Relaxed structures from a DFT study of interstitial H near the interface of HfO2/SiO2 on Si0.75Ge0.25(001) strained to Si

They can include metastable forms and reference structures, such as a clean host or a free molecule. Learned potentials proposed many of the starting structures, and made any amorphous part.

A periodic cell (Ge22H5Hf33O130Si100, net moment 1 μB), relaxed in r2SCAN:
290
Lattice="10.8885 0 0 0 10.8885 0 1.0626 -0.3853 38.1647" pbc="T T T"
O 2.831 2.783 0.087
O 8.3 8.152 0.134
Si 4.039 3.878 0.231
Si 9.467 9.286 0.208
Si 1.585 1.764 0.337
Si 1.99 7.072 0.302
Si 4.06 9.403 0.282
Si 7.196 6.995 0.408
Si 7.494 1.816 0.495
Si 9.133 3.585 0.49
Ge 2.817 0.071 1.543
Si 0.235 8.153 1.503
Si 8.506 0.066 1.642
Si 5.668 2.789 1.612
Si 3.061 5.522 1.646
Ge 5.578 8.196 1.634
Ge 8.294 5.404 1.736
Ge 0.056 2.77 1.771
Si 4.283 1.391 2.938
Ge 1.546 4.228 3.001
Si 9.799 6.805 2.961
Si 1.509 9.538 2.972
Ge 7.009 9.629 2.972
Si 6.905 4.107 3.136
Si 4.325 6.823 3.115
Si 9.755 1.31 3.181
Ge 8.394 8.173 4.345
Si 5.6 0.058 4.372
Si 8.332 2.729 4.43
Ge 2.921 2.751 4.356
Si 0.188 5.525 4.436
Si 2.899 8.217 4.371
Si 0.247 -0.031 4.472
Si 5.64 5.487 4.516
Si 1.578 1.384 5.803
Si 6.959 1.384 5.753
Si 4.245 4.119 5.784
Si 9.72 4.114 5.779
Si 7.035 6.845 5.821
Si 1.551 6.872 5.756
Si 9.728 9.533 5.773
Si 4.273 9.567 5.767
Ge 8.338 0.015 7.13
Ge 5.595 2.732 7.147
Si 2.954 0.06 7.167
Si 11.083 2.749 7.153
Ge 2.889 5.497 7.155
Si 8.396 5.487 7.176
Si 5.65 8.212 7.154
Ge 11.055 8.166 7.174
Si 9.717 1.385 8.511
Si 1.526 4.12 8.543
Ge 6.981 4.132 8.544
Si 4.308 6.837 8.523
Ge 1.556 9.589 8.544
Si 4.277 1.387 8.594
Si 9.709 6.816 8.602
Si 6.992 9.551 8.56
Si 5.675 0.038 9.94
Si 11.013 0.028 9.903
Ge 8.342 2.703 9.945
Si 2.926 2.812 9.903
Si 5.605 5.489 9.935
Si 11.082 5.461 9.949
Ge 2.965 8.192 9.937
Si 8.342 8.201 9.945
Si 1.522 1.421 11.133
Si 9.683 4.12 11.275
Si 1.574 6.819 11.301
Si 6.956 6.843 11.278
Si 4.356 9.573 11.297
Si 9.686 9.563 11.345
Si 6.99 1.343 11.405
Si 4.286 4.136 11.355
Ge 2.917 0.115 12.499
Ge 11.034 2.687 12.564
Si 11.101 8.189 12.639
Si 5.638 2.748 12.744
Ge 8.303 5.485 12.675
Si 2.956 5.553 12.719
Si 8.337 -0.017 12.82
Ge 5.664 8.194 12.764
Ge 1.5 4.136 13.914
Si 1.613 9.603 13.879
Si 4.226 1.382 14.039
Si 9.711 6.887 13.974
Si 9.752 1.342 14.088
Si 6.96 4.107 14.146
Si 4.221 6.923 14.21
Ge 7.004 9.535 14.358
Si 2.59 2.542 15.24
Si 10.824 5.303 15.247
Si 0.521 0.185 15.318
Si 8.681 2.996 15.331
Si 3.234 8.795 15.358
Si 4.999 10.486 15.362
Si 5.825 5.738 15.458
O 1.543 1.392 15.751
O 9.759 4.156 15.807
O 7.111 6.676 15.866
H 0.715 5.901 16.35
Si 7.514 8.178 16.35
O 3.058 3.309 16.592
O 8.154 2.218 16.671
O 11.173 10.261 16.731
H 5.245 0.042 16.765
O 2.456 8.665 16.832
O 5.112 5.395 16.889
O 8.889 8.072 17.217
H 6.478 8.675 17.294
Si 1.261 9.373 17.697
Si 2.59 3.381 18.139
O 6.466 3.542 18.102
Si 7.857 2.714 18.183
O 1.065 3.975 18.248
O 10.038 5.908 18.218
Si 5.308 4.651 18.302
Si 9.795 7.492 18.43
O 11.217 8.257 18.411
O 9.228 3.46 18.673
O 2.683 1.902 18.758
O 3.819 4.221 18.815
Si 10.505 4.478 18.841
O 1.952 10.269 18.855
O 7.47 1.479 19.128
O 5.941 5.589 19.466
Si 2.063 0.76 19.7
O 9.013 7.723 19.86
O 0.564 1.286 20.068
O 6.68 10.062 20.165
Si 7.538 0.542 20.431
O 10.735 4.706 20.415
O 9.133 0.252 20.633
O 2.928 0.57 21.047
Si 6.385 5.191 20.979
Si 10.396 1.033 21.24
O 7.831 4.534 21.247
Si 9.194 7.987 21.448
Hf 5.999 8.794 21.492
O 5.28 4.158 21.605
O 6.386 6.658 21.692
O 7.069 1.216 21.815
O 3.243 5.754 21.839
O 10.353 8.963 21.802
Hf 9.711 4.456 22.016
O 10.026 2.411 22.089
O 4.148 8.223 22.059
O 2.848 3.136 22.336
O 9.328 6.574 22.293
O 1.546 7.699 22.328
O 7.848 8.565 22.262
Si 3.883 4.361 22.363
O 11.067 0.285 22.515
Si 3.008 7.182 22.547
O 5.393 10.271 22.751
Hf 3.143 1.032 22.957
O 11.287 4.808 23.327
Hf 0.699 9.236 23.316
Hf 7.571 6.628 23.525
O 2.592 9.952 23.466
Hf 6.576 0.845 23.706
O 4.897 1.95 23.755
O 1.594 1.812 23.918
O 3.835 4.592 24.022
O 6.461 4.996 23.996
Hf 10.435 1.536 24.139
O 8.853 4.852 24.138
O 8.405 1.971 24.184
O 3.34 7.201 24.223
O 5.871 7.606 24.226
Hf 4.437 9.189 24.305
Hf 1.843 3.825 24.352
O 11.459 7.824 24.842
Hf 10.423 6.028 24.91
O 10.634 10.596 24.91
O 8.724 7.447 24.972
O 6.219 10.141 25.064
O 3.714 0.329 25.238
Hf 7.496 3.596 25.191
Hf 5.03 5.912 25.162
O 10.995 3.067 25.436
O 1.373 5.474 25.645
O 6.573 1.663 25.719
Hf 4.534 2.189 25.895
O 2.713 3.007 26.078
O 5.58 4.002 26.109
Hf 2.151 7.31 26.189
O 3.71 8.765 26.207
O 6.694 6.262 26.497
O 3.752 6.014 26.685
O 8.598 9.762 26.698
O 9.786 5.988 26.786
Hf 6.815 -0.252 26.93
O 1.45 0.768 27.024
Hf 8.292 7.578 26.963
O 1.275 9.113 27.046
Hf 10.516 10.412 26.966
O 7.99 3.748 27.082
Hf 3.015 10.467 27.082
O 9.917 1.444 27.205
Hf 0.933 2.707 27.333
O 4.685 0.886 27.529
O 6.486 8.809 27.729
Hf 6.503 4.907 28.067
O 1.939 6.896 28.248
O 9.967 7.938 28.197
O 7.26 1.124 28.364
O 10.383 3.904 28.376
O 2.233 3.783 28.495
Hf 8.87 2.486 28.551
O 4.896 3.664 28.631
Hf 3.374 5.462 28.669
O 8.016 6.163 28.723
Hf 9.949 5.845 28.925
O 5.218 6.381 29.021
O 2.764 9.713 29.043
O 10.612 10.326 29.048
Hf 0.827 8.503 29.153
Hf 5.59 1.872 29.375
O 0.915 1.858 29.519
O 7.291 3.459 29.575
Hf 5.756 8.321 29.56
O 5.403 10.478 29.833
O 3.72 1.499 30.068
O 11.062 6.927 30.288
O 9.269 1.873 30.447
Hf 2.347 2.96 30.373
O 7.373 8.196 30.535
O 2.896 5.104 30.555
Hf 3.6 10.356 30.694
Hf 10.89 0.481 30.758
O 9.526 4.66 30.903
O 4.393 8.462 31.06
O 0.907 9.353 31.06
O 5.84 2.497 31.408
Hf 7.918 3.235 31.565
O 1.937 0.849 31.771
O 1.041 3.679 31.822
Si 10.563 4.496 32.123
Si 7.698 8.395 32.105
O 3.487 3.37 32.243
O 7.059 4.922 32.234
Hf 11.151 7.859 32.312
O 9.868 0.085 32.448
O 2.379 7.204 32.429
O 9.158 7.832 32.373
O 7.449 9.943 32.477
Hf 2.499 5.175 32.629
Si 4.82 2.592 32.682
O 7.791 1.696 32.797
O 11.22 5.804 32.794
O 6.484 7.582 32.919
O 3.2 9.829 32.87
Si 8.394 0.236 33.089
O 4.252 1.107 33.052
O 4.708 5.934 33.105
Hf 4.04 7.942 33.129
Si 2.737 0.467 33.16
O 9.736 3.579 33.218
Si 6.358 5.929 33.25
O 5.429 3.315 34.012
O 11.184 8.718 34.099
O 1.91 0.774 34.475
O 2.422 5.181 34.591
O 8.244 0.054 34.712
O 7.17 5.83 34.663
Si 9.959 3.427 34.881
O 3.4 7.595 34.985
O 11.488 2.88 35.213
O 8.768 2.499 35.42
O 9.621 4.907 35.422
O 9.243 7.464 35.401
O 3.47 2.54 35.486
Si 5.097 2.794 35.539
Si 10.742 8.133 35.529
Si 1.938 1.96 35.591
Si 8.473 6.055 35.619
Si 2.421 6.435 35.61
Si 7.785 1.231 35.719
O 6.173 1.559 35.675
O 11.803 6.968 35.89
O 5.432 3.792 36.787
O 10.801 9.211 36.775
O 1.84 1.274 37.055
O 2.83 5.861 37.079
O 7.858 5.982 37.12
O 8.109 0.767 37.223
H 5.776 9.59 37.24
H 10.697 3.635 37.337
O 4.009 7.919 37.972

A periodic cell (Ge22H5Hf33O130Si100, charge +1), relaxed in HSE06:
290
Lattice="10.8885 0 0 0 10.8885 0 1.0626 -0.3853 38.1647" pbc="T T T"
O 2.834 2.772 0.13
Si 4.038 3.866 0.244
O 8.303 8.149 0.18
Si 9.47 9.277 0.223
Si 1.587 1.752 0.347
Si 1.99 7.071 0.305
Si 4.057 9.402 0.294
Si 7.197 6.992 0.421
Si 7.489 1.81 0.509
Si 9.124 3.575 0.511
Si 0.236 8.144 1.516
Ge 2.817 0.065 1.562
Si 8.506 0.059 1.649
Si 5.665 2.782 1.629
Si 3.061 5.517 1.648
Ge 5.573 8.189 1.643
Ge 0.052 2.759 1.78
Ge 8.29 5.396 1.754
Si 4.284 1.383 2.952
Ge 1.542 4.224 3
Si 9.8 6.797 2.972
Si 1.506 9.529 2.982
Ge 7.005 9.625 2.976
Si 6.899 4.099 3.149
Si 4.321 6.814 3.122
Si 9.752 1.299 3.188
Ge 8.388 8.167 4.348
Si 5.599 0.05 4.381
Ge 2.915 2.747 4.357
Si 8.33 2.722 4.43
Si 0.188 5.514 4.442
Si 2.898 8.209 4.375
Si 0.245 -0.04 4.477
Si 5.635 5.482 4.523
Si 1.572 1.378 5.803
Si 6.962 1.375 5.753
Si 4.24 4.114 5.784
Si 9.716 4.105 5.778
Si 7.027 6.841 5.825
Si 1.552 6.863 5.755
Si 9.726 9.525 5.774
Si 4.269 9.557 5.77
Ge 8.341 0.009 7.131
Ge 5.594 2.726 7.137
Si 2.949 0.053 7.161
Si 11.075 2.739 7.15
Ge 2.89 5.491 7.158
Si 8.396 5.484 7.167
Si 5.641 8.204 7.161
Ge 11.054 8.155 7.169
Si 9.722 1.374 8.518
Si 1.514 4.115 8.531
Ge 6.98 4.131 8.529
Si 4.301 6.831 8.539
Ge 1.552 9.578 8.539
Si 4.276 1.38 8.577
Si 9.706 6.808 8.597
Si 6.992 9.542 8.554
Si 5.671 0.032 9.917
Si 11.014 0.008 9.908
Ge 8.337 2.705 9.932
Si 2.913 2.8 9.87
Si 5.617 5.48 9.932
Si 11.08 5.458 9.941
Ge 2.946 8.185 9.949
Si 8.344 8.194 9.937
Si 1.541 1.398 11.116
Si 4.254 4.138 11.312
Si 9.691 4.108 11.262
Si 1.537 6.821 11.319
Si 6.964 6.842 11.279
Si 4.363 9.568 11.278
Si 6.979 1.348 11.374
Si 9.674 9.551 11.352
Ge 2.945 0.11 12.495
Ge 11.067 2.684 12.527
Si 5.563 2.705 12.687
Ge 8.36 5.501 12.667
Si 2.958 5.559 12.692
Ge 5.673 8.207 12.747
Si 11.074 8.185 12.682
Si 8.284 -0.034 12.791
Ge 1.568 4.086 13.882
Si 1.651 9.584 13.863
Si 9.824 1.244 13.992
Si 6.754 4.267 13.96
Si 4.254 1.328 14.081
Si 9.732 6.858 14.1
Si 4.196 6.958 14.179
Ge 7.017 9.519 14.368
H 7.563 3.3 14.909
Si 2.624 2.512 15.24
Si 10.934 5.228 15.233
Si 0.574 0.147 15.293
Si 3.245 8.794 15.364
Si 5.043 10.429 15.406
Si 8.995 2.751 15.494
Si 5.768 5.832 15.468
O 1.528 1.4 15.718
Si 8.242 7.832 15.652
O 9.825 4.091 15.792
O 7.053 6.74 15.874
H 0.793 5.815 16.36
O 3.044 3.302 16.584
O 11.197 10.248 16.701
H 5.282 -0.016 16.808
O 8.34 2.075 16.786
O 2.47 8.663 16.827
O 5.101 5.411 16.878
O 8.892 8.052 17.138
Si 1.276 9.373 17.697
O 6.561 3.571 17.901
Si 2.615 3.368 18.145
Si 7.909 2.731 18.23
O 10.071 5.918 18.18
O 1.109 4.004 18.275
Si 5.368 4.619 18.261
Si 9.791 7.5 18.388
O 11.214 8.262 18.374
O 2.672 1.885 18.743
O 9.269 3.497 18.68
O 3.898 4.152 18.781
O 1.96 10.27 18.845
Si 10.549 4.519 18.868
O 7.404 1.591 19.218
O 6.011 5.507 19.44
Si 2.067 0.754 19.712
O 9.013 7.747 19.804
O 0.568 1.27 20.072
O 6.657 10.101 20.156
O 10.748 4.758 20.427
Si 7.525 0.563 20.458
O 9.126 0.287 20.576
O 2.935 0.577 21.047
Si 6.396 5.184 20.987
Si 10.383 1.039 21.234
O 7.831 4.522 21.265
Si 9.194 7.993 21.405
Hf 5.989 8.816 21.49
O 5.275 4.176 21.608
O 6.385 6.669 21.651
O 3.242 5.766 21.842
O 10.363 8.95 21.768
O 7.096 1.197 21.86
Hf 9.714 4.468 22.033
O 4.146 8.232 22.022
O 10.029 2.423 22.07
O 9.309 6.581 22.244
O 7.852 8.572 22.216
O 2.863 3.149 22.348
O 1.554 7.714 22.322
Si 3.885 4.381 22.374
O 11.013 0.278 22.514
Si 3.015 7.2 22.54
O 5.395 10.275 22.769
Hf 3.148 1.042 22.969
O 11.281 4.814 23.335
Hf 0.694 9.239 23.305
Hf 7.575 6.652 23.507
O 2.587 9.964 23.459
Hf 6.578 0.846 23.743
O 4.898 1.95 23.769
O 1.581 1.823 23.889
O 3.836 4.617 24.024
O 6.471 5.026 23.995
Hf 10.434 1.545 24.14
O 8.856 4.871 24.117
O 8.406 1.993 24.195
O 3.35 7.229 24.212
O 5.874 7.624 24.203
Hf 4.431 9.206 24.318
Hf 1.844 3.834 24.36
O 11.46 7.831 24.834
Hf 10.423 6.038 24.918
O 10.639 10.613 24.914
O 8.725 7.445 24.962
O 6.213 10.152 25.09
O 3.708 0.336 25.24
Hf 7.494 3.617 25.194
Hf 5.039 5.929 25.164
O 11.006 3.069 25.437
O 1.375 5.488 25.639
O 6.576 1.68 25.725
Hf 4.537 2.196 25.902
O 2.713 3.009 26.069
O 5.581 4.016 26.096
Hf 2.152 7.32 26.191
O 3.704 8.778 26.209
O 6.694 6.272 26.499
O 3.753 6.033 26.681
O 8.602 9.77 26.704
O 9.783 5.998 26.787
Hf 6.817 -0.25 26.955
O 1.453 0.776 27.033
Hf 8.296 7.584 26.967
Hf 10.521 10.43 26.971
O 7.982 3.758 27.087
O 1.275 9.121 27.05
Hf 3.011 10.473 27.095
O 9.926 1.46 27.22
Hf 0.931 2.712 27.343
O 4.689 0.889 27.528
O 6.508 8.81 27.746
Hf 6.506 4.92 28.072
O 1.939 6.902 28.244
O 9.969 7.933 28.202
O 7.26 1.137 28.371
O 10.382 3.915 28.38
O 2.241 3.781 28.497
Hf 8.869 2.5 28.56
O 4.908 3.669 28.626
Hf 3.371 5.467 28.667
O 8.018 6.177 28.72
Hf 9.95 5.857 28.93
O 5.212 6.388 29.022
O 10.617 10.328 29.047
O 2.763 9.719 29.052
Hf 0.826 8.51 29.155
Hf 5.593 1.884 29.382
O 0.917 1.866 29.533
O 7.293 3.468 29.585
Hf 5.766 8.324 29.574
O 5.401 10.474 29.819
O 3.73 1.506 30.076
O 11.062 6.935 30.291
O 9.264 1.874 30.447
Hf 2.352 2.966 30.38
O 2.895 5.101 30.55
O 7.377 8.207 30.557
Hf 3.609 10.363 30.698
Hf 10.888 0.484 30.761
O 9.537 4.65 30.929
O 4.408 8.477 31.074
O 0.895 9.356 31.061
O 5.85 2.496 31.421
Hf 7.924 3.239 31.576
O 1.943 0.846 31.775
O 1.058 3.686 31.836
Si 10.579 4.494 32.142
Si 7.711 8.405 32.122
O 3.504 3.383 32.239
O 7.069 4.921 32.262
Hf 11.157 7.861 32.318
O 2.394 7.211 32.437
O 9.168 7.843 32.384
O 9.875 0.095 32.453
O 7.462 9.95 32.498
Hf 2.513 5.186 32.63
Si 4.824 2.596 32.687
O 7.81 1.705 32.812
O 11.237 5.808 32.792
O 6.502 7.589 32.936
O 3.212 9.838 32.874
Si 8.407 0.245 33.1
O 4.248 1.118 33.057
O 4.727 5.95 33.12
Hf 4.053 7.951 33.139
Si 2.741 0.472 33.163
O 9.769 3.582 33.249
Si 6.375 5.939 33.267
O 5.422 3.309 34.026
O 11.187 8.709 34.114
O 1.916 0.781 34.479
O 2.434 5.196 34.593
O 8.26 0.06 34.724
O 7.183 5.84 34.681
Si 9.978 3.425 34.905
O 3.416 7.605 34.996
O 11.503 2.878 35.255
O 8.793 2.492 35.445
O 9.261 7.454 35.431
O 3.481 2.524 35.516
Si 5.104 2.783 35.549
O 9.624 4.898 35.453
Si 10.756 8.128 35.542
Si 1.949 1.95 35.607
Si 8.483 6.051 35.636
Si 2.439 6.444 35.611
Si 7.801 1.233 35.728
O 6.191 1.561 35.682
O 11.826 6.977 35.911
O 5.433 3.769 36.809
O 10.805 9.198 36.797
O 1.857 1.254 37.067
O 2.844 5.868 37.084
O 7.865 5.984 37.137
O 8.105 0.773 37.239
H 5.774 9.592 37.256
H 10.685 3.629 37.362
O 3.997 7.929 37.999

A periodic cell (Ge22H5Hf33O130Si100, net moment 1 μB), relaxed in HSE06:
290
Lattice="10.8885 0 0 0 10.8885 0 1.0626 -0.3853 38.1647" pbc="T T T"
O 2.828 2.773 0.111
Si 4.032 3.867 0.247
O 8.298 8.151 0.16
Si 9.465 9.279 0.224
Si 1.985 7.073 0.312
Si 4.051 9.403 0.298
Si 1.584 1.754 0.35
Si 7.192 6.996 0.423
Si 7.483 1.811 0.517
Si 9.118 3.575 0.516
Si 0.23 8.147 1.519
Ge 2.812 0.067 1.565
Si 5.657 2.783 1.631
Ge 5.569 8.192 1.646
Si 8.5 0.059 1.653
Si 3.055 5.517 1.652
Ge 0.049 2.762 1.781
Ge 8.286 5.401 1.754
Si 4.277 1.386 2.957
Ge 1.539 4.225 3.007
Si 9.794 6.8 2.977
Si 1.5 9.533 2.985
Ge 7.001 9.626 2.983
Si 6.891 4.105 3.147
Si 4.317 6.816 3.124
Si 9.747 1.301 3.189
Si 5.594 0.053 4.385
Ge 2.911 2.748 4.367
Si 8.323 2.728 4.425
Si 0.183 5.518 4.446
Si 2.893 8.212 4.376
Ge 8.384 8.169 4.357
Si 0.24 -0.036 4.481
Si 5.63 5.485 4.526
Si 1.566 1.379 5.811
Si 6.956 1.385 5.752
Si 4.236 4.119 5.792
Si 9.706 4.107 5.777
Si 7.02 6.843 5.833
Si 1.548 6.868 5.758
Si 9.723 9.53 5.782
Si 4.263 9.56 5.773
Ge 8.336 0.022 7.13
Ge 5.593 2.731 7.145
Si 2.946 0.054 7.168
Si 11.062 2.742 7.151
Ge 2.883 5.497 7.164
Si 8.391 5.486 7.173
Si 5.634 8.208 7.167
Ge 11.051 8.159 7.177
Si 9.716 1.378 8.528
Si 1.495 4.122 8.526
Ge 6.98 4.134 8.541
Si 4.297 6.833 8.547
Ge 1.552 9.579 8.549
Si 6.986 9.56 8.549
Si 4.27 1.386 8.581
Si 9.7 6.813 8.602
Si 5.67 0.043 9.923
Si 11.013 0.01 9.915
Ge 8.337 2.707 9.948
Si 2.902 2.816 9.857
Si 5.615 5.484 9.94
Si 11.07 5.458 9.948
Si 8.336 8.214 9.926
Ge 2.942 8.184 9.963
Si 1.538 1.41 11.11
Si 4.255 4.132 11.31
Si 9.687 4.113 11.284
Si 1.535 6.811 11.332
Si 6.969 6.858 11.266
Si 4.364 9.576 11.283
Si 6.98 1.348 11.394
Si 9.674 9.55 11.359
Ge 2.941 0.12 12.487
Ge 11.064 2.675 12.536
Si 5.557 2.721 12.678
Ge 8.33 5.514 12.655
Si 2.978 5.559 12.694
Ge 5.673 8.204 12.745
Si 11.067 8.175 12.692
Si 8.31 -0.022 12.8
Ge 1.578 4.084 13.873
Si 6.621 4.388 13.869
Si 1.649 9.587 13.852
Si 9.847 1.239 14.023
Si 4.266 1.329 14.064
Si 9.726 6.826 14.102
Si 4.194 6.97 14.184
Ge 7.027 9.52 14.356
H 7.702 3.355 14.83
Si 2.636 2.504 15.225
Si 10.941 5.199 15.243
Si 0.588 0.144 15.28
Si 3.243 8.808 15.341
Si 5.048 10.432 15.39
Si 8.97 2.762 15.484
Si 5.756 5.846 15.454
Si 8.239 7.823 15.641
O 1.558 1.382 15.723
O 9.904 4.046 15.856
O 7.034 6.759 15.894
H 0.817 5.832 16.337
O 3.053 3.296 16.577
O 11.204 10.249 16.699
H 5.288 -0.006 16.792
O 8.398 2.044 16.822
O 2.481 8.668 16.821
O 5.104 5.407 16.876
O 8.896 8.047 17.135
Si 1.283 9.371 17.68
O 6.586 3.566 17.908
Si 2.633 3.361 18.133
Si 7.935 2.719 18.221
Si 5.385 4.607 18.242
O 10.086 5.915 18.187
O 1.13 3.999 18.293
Si 9.802 7.499 18.372
O 11.223 8.264 18.375
O 2.686 1.879 18.742
O 9.275 3.499 18.728
O 3.92 4.132 18.781
Si 10.562 4.513 18.86
O 1.96 10.259 18.851
O 7.41 1.602 19.238
O 6.016 5.496 19.438
Si 2.072 0.748 19.696
O 9.028 7.742 19.803
O 0.577 1.273 20.072
O 6.665 10.102 20.161
O 10.766 4.765 20.428
Si 7.534 0.565 20.457
O 9.134 0.278 20.588
O 2.936 0.576 21.044
Si 6.392 5.177 20.979
Si 10.393 1.037 21.228
O 7.829 4.533 21.295
Si 9.2 7.986 21.398
Hf 5.994 8.808 21.477
O 5.276 4.169 21.613
O 6.371 6.662 21.653
O 3.244 5.766 21.846
O 10.355 8.952 21.786
O 7.107 1.189 21.869
Hf 9.724 4.468 22.013
O 10.035 2.418 22.074
O 4.151 8.235 22.05
O 7.849 8.555 22.209
O 9.321 6.579 22.251
O 1.556 7.714 22.326
O 2.857 3.15 22.35
Si 3.885 4.377 22.373
O 11.031 0.28 22.512
Si 3.015 7.197 22.545
O 5.407 10.264 22.766
Hf 3.143 1.04 22.956
O 11.281 4.81 23.337
Hf 0.696 9.24 23.306
Hf 7.574 6.634 23.492
O 2.591 9.965 23.463
Hf 6.579 0.839 23.739
O 4.896 1.941 23.765
O 1.585 1.822 23.895
O 3.837 4.61 24.026
O 6.469 5.014 24.003
Hf 10.435 1.546 24.129
O 8.855 4.866 24.123
O 8.408 1.987 24.202
O 3.345 7.219 24.219
O 5.876 7.609 24.21
Hf 4.437 9.195 24.308
Hf 1.844 3.831 24.359
O 11.457 7.832 24.837
Hf 10.42 6.037 24.91
O 10.637 10.614 24.912
O 8.716 7.437 24.957
O 6.213 10.144 25.09
O 3.71 0.333 25.248
Hf 7.499 3.612 25.193
Hf 5.04 5.922 25.166
O 11.006 3.064 25.438
O 1.371 5.487 25.639
O 6.573 1.674 25.725
Hf 4.535 2.191 25.895
O 2.712 3.008 26.073
O 5.582 4.01 26.105
Hf 2.151 7.317 26.189
O 3.704 8.774 26.206
O 6.69 6.27 26.507
O 3.751 6.028 26.684
O 8.603 9.767 26.702
O 9.78 5.998 26.784
Hf 6.818 -0.249 26.95
O 1.453 0.772 27.034
Hf 8.294 7.58 26.959
Hf 10.522 10.429 26.967
O 7.982 3.756 27.089
O 1.275 9.12 27.05
Hf 3.014 10.47 27.09
O 9.926 1.457 27.224
Hf 0.932 2.709 27.34
O 4.689 0.892 27.531
O 6.503 8.814 27.746
Hf 6.505 4.917 28.073
O 1.938 6.901 28.244
O 9.969 7.932 28.199
O 7.259 1.136 28.372
O 10.382 3.914 28.378
O 2.238 3.781 28.497
Hf 8.869 2.499 28.56
O 4.904 3.673 28.637
Hf 3.371 5.466 28.668
O 8.018 6.174 28.721
Hf 9.95 5.857 28.925
O 5.211 6.39 29.025
O 10.616 10.327 29.046
O 2.764 9.716 29.052
Hf 0.825 8.509 29.154
Hf 5.591 1.882 29.382
O 0.916 1.865 29.534
O 7.292 3.465 29.586
Hf 5.763 8.326 29.572
O 5.4 10.477 29.824
O 3.727 1.506 30.076
O 11.06 6.934 30.288
O 9.264 1.873 30.447
Hf 2.35 2.966 30.38
O 2.89 5.101 30.551
O 7.374 8.209 30.554
Hf 3.606 10.364 30.699
Hf 10.887 0.482 30.759
O 9.536 4.649 30.927
O 4.406 8.478 31.073
O 0.893 9.355 31.061
O 5.847 2.496 31.42
Hf 7.923 3.239 31.577
O 1.94 0.843 31.774
O 1.056 3.683 31.836
Si 10.576 4.492 32.141
Si 7.709 8.404 32.119
O 3.501 3.383 32.238
O 7.067 4.922 32.258
Hf 11.156 7.861 32.319
O 2.392 7.21 32.436
O 9.167 7.841 32.376
O 9.873 0.094 32.452
O 7.462 9.948 32.497
Hf 2.51 5.184 32.632
Si 4.822 2.596 32.688
O 7.807 1.702 32.806
O 11.236 5.807 32.789
O 6.501 7.588 32.932
O 3.209 9.837 32.874
Si 8.405 0.244 33.101
O 4.245 1.115 33.052
O 4.726 5.95 33.117
Hf 4.05 7.95 33.14
Si 2.738 0.471 33.164
O 9.764 3.582 33.246
Si 6.373 5.938 33.266
O 5.42 3.309 34.025
O 11.181 8.712 34.11
O 1.912 0.781 34.477
O 2.435 5.198 34.592
O 8.256 0.061 34.723
O 7.18 5.84 34.677
Si 9.975 3.426 34.906
O 3.413 7.605 34.993
O 11.5 2.878 35.246
O 8.787 2.492 35.435
O 9.62 4.901 35.446
O 9.257 7.455 35.42
O 3.477 2.525 35.504
Si 10.75 8.131 35.542
Si 1.945 1.95 35.608
Si 5.1 2.784 35.551
Si 8.48 6.054 35.638
Si 2.436 6.445 35.615
Si 7.797 1.234 35.731
O 6.186 1.56 35.675
O 11.82 6.976 35.895
O 5.43 3.772 36.806
O 10.803 9.2 36.793
O 1.854 1.253 37.064
O 2.836 5.872 37.084
O 7.859 5.987 37.133
O 8.104 0.777 37.238
H 5.764 9.59 37.255
H 10.669 3.619 37.358
O 3.994 7.927 37.994
